Relaxed structures: Im-3m W(110) on Immm RbO(011)

8 cells of W(110) on 3 of RbO(011), with [1-1-2] along [31-1]; the film is strained by +3.0% and −1.7% in the plane and −0.3% along its normal. The learned potential PET-MAD placed the film on the substrate, for up to three pairs of terminations. DFT then relaxed up to 6 Å on each side of the interface, with the rest of the substrate held and the rest of the film rigid, and the same atoms of each slab alone.

The interface (O24Rb24W48), relaxed in r2SCAN+rVV10:
96
Lattice="-6.21 -4.6033 0 6.21 -4.6033 0 0 0 44.8" pbc="T T F"
Rb -0.013 -7.579 7.085
Rb -2.083 -2.975 7.085
Rb 2.057 -2.975 7.085
O -4.156 -4.752 7.641
O -0.016 -4.752 7.641
O 4.124 -4.752 7.641
O -4.157 -3.763 8.789
O -0.017 -3.763 8.789
O 4.123 -3.763 8.789
Rb -2.082 -5.559 9.33
Rb 2.059 -5.559 9.33
Rb -0.011 -0.956 9.33
Rb -4.14 -3.698 11.652
Rb 0 -3.698 11.652
Rb 4.14 -3.698 11.652
O -2.07 -5.503 12.189
O 2.07 -5.503 12.189
O 0 -0.9 12.189
O 0 -9.127 13.345
O -2.07 -4.524 13.345
O 2.07 -4.524 13.345
Rb 0 -6.329 13.881
Rb -2.07 -1.726 13.881
Rb 2.07 -1.725 13.881
Rb 0 -9.058 16.193
Rb -2.07 -4.454 16.193
Rb 2.07 -4.454 16.193
O 0 -6.26 16.729
O -2.07 -1.656 16.729
O 2.07 -1.656 16.729
O -4.14 -5.28 17.885
O 0 -5.28 17.885
O 4.14 -5.28 17.885
Rb -2.067 -7.081 18.437
Rb 2.072 -7.081 18.437
Rb 0.002 -2.478 18.435
Rb -4.1 -5.199 20.767
Rb 0.042 -5.198 20.761
Rb 4.186 -5.199 20.766
O -2.02 -7.04 21.291
O 2.107 -7.039 21.29
O 0.045 -2.438 21.289
O -2.025 -6.01 22.33
O 2.115 -6.009 22.327
O 0.045 -1.42 22.336
Rb -2.032 -3.202 23.146
Rb 2.122 -3.203 23.146
Rb 0.047 -7.788 23.162
W -4.675 -5.577 26.737
W -1.571 -5.577 26.727
W 1.535 -5.577 26.728
W 4.64 -5.578 26.738
W -3.127 -3.273 26.747
W -0.017 -3.272 26.738
W 3.091 -3.273 26.749
W -0.019 -7.876 26.758
W -1.571 -7.876 28.898
W 1.535 -7.876 28.898
W -3.123 -5.576 28.893
W -0.018 -5.574 28.891
W 3.087 -5.576 28.894
W -1.57 -3.274 28.894
W 1.534 -3.274 28.894
W -0.018 -0.975 28.896
W -0.018 -7.877 31.127
W -4.675 -5.575 31.126
W -1.57 -5.575 31.125
W 1.534 -5.575 31.125
W 4.64 -5.576 31.126
W -3.123 -3.275 31.127
W -0.018 -3.275 31.126
W 3.087 -3.275 31.127
W -1.57 -7.878 33.348
W 1.535 -7.878 33.348
W -3.123 -5.576 33.348
W -0.018 -5.576 33.348
W 3.087 -5.576 33.348
W -1.57 -3.274 33.348
W 1.535 -3.274 33.348
W -0.018 -0.973 33.348
W -0.015 -7.88 35.568
W -4.673 -5.579 35.568
W -1.568 -5.579 35.568
W 1.538 -5.579 35.568
W 4.643 -5.579 35.568
W -3.12 -3.277 35.568
W -0.015 -3.277 35.568
W 3.09 -3.277 35.568
W -1.563 -7.883 37.71
W 1.542 -7.883 37.71
W -3.115 -5.581 37.71
W -0.01 -5.581 37.71
W 3.095 -5.581 37.71
W -1.563 -3.279 37.71
W 1.542 -3.279 37.71
W -0.01 -0.978 37.71

The strained slab of Im-3m W(110) alone (W48), relaxed in r2SCAN+rVV10:
48
Lattice="-6.21 -4.6033 0 6.21 -4.6033 0 0 0 24" pbc="T T F"
W -0.019 -7.873 6.517
W -4.677 -5.571 6.517
W -1.571 -5.571 6.517
W 1.534 -5.571 6.518
W 4.638 -5.57 6.517
W -3.124 -3.27 6.517
W -0.019 -3.27 6.517
W 3.086 -3.269 6.517
W -1.572 -7.873 8.665
W 1.533 -7.873 8.665
W -3.125 -5.571 8.665
W -0.02 -5.571 8.665
W 3.085 -5.571 8.665
W -1.572 -3.269 8.665
W 1.533 -3.269 8.665
W -0.02 -0.968 8.665
W -0.021 -7.872 10.899
W -4.678 -5.57 10.899
W -1.573 -5.57 10.899
W 1.532 -5.571 10.899
W 4.637 -5.57 10.899
W -3.126 -3.269 10.899
W -0.021 -3.269 10.899
W 3.084 -3.269 10.899
W -1.574 -7.871 13.117
W 1.531 -7.871 13.117
W -3.126 -5.57 13.117
W -0.021 -5.57 13.117
W 3.084 -5.57 13.117
W -1.574 -3.268 13.117
W 1.531 -3.268 13.117
W -0.021 -0.966 13.117
W -0.018 -7.874 15.337
W -4.676 -5.572 15.337
W -1.571 -5.572 15.337
W 1.534 -5.572 15.337
W 4.639 -5.572 15.337
W -3.123 -3.271 15.337
W -0.018 -3.271 15.337
W 3.087 -3.271 15.337
W -1.566 -7.876 17.48
W 1.539 -7.876 17.48
W -3.118 -5.574 17.48
W -0.014 -5.574 17.48
W 3.092 -5.574 17.48
W -1.566 -3.273 17.48
W 1.539 -3.273 17.48
W -0.014 -0.971 17.48
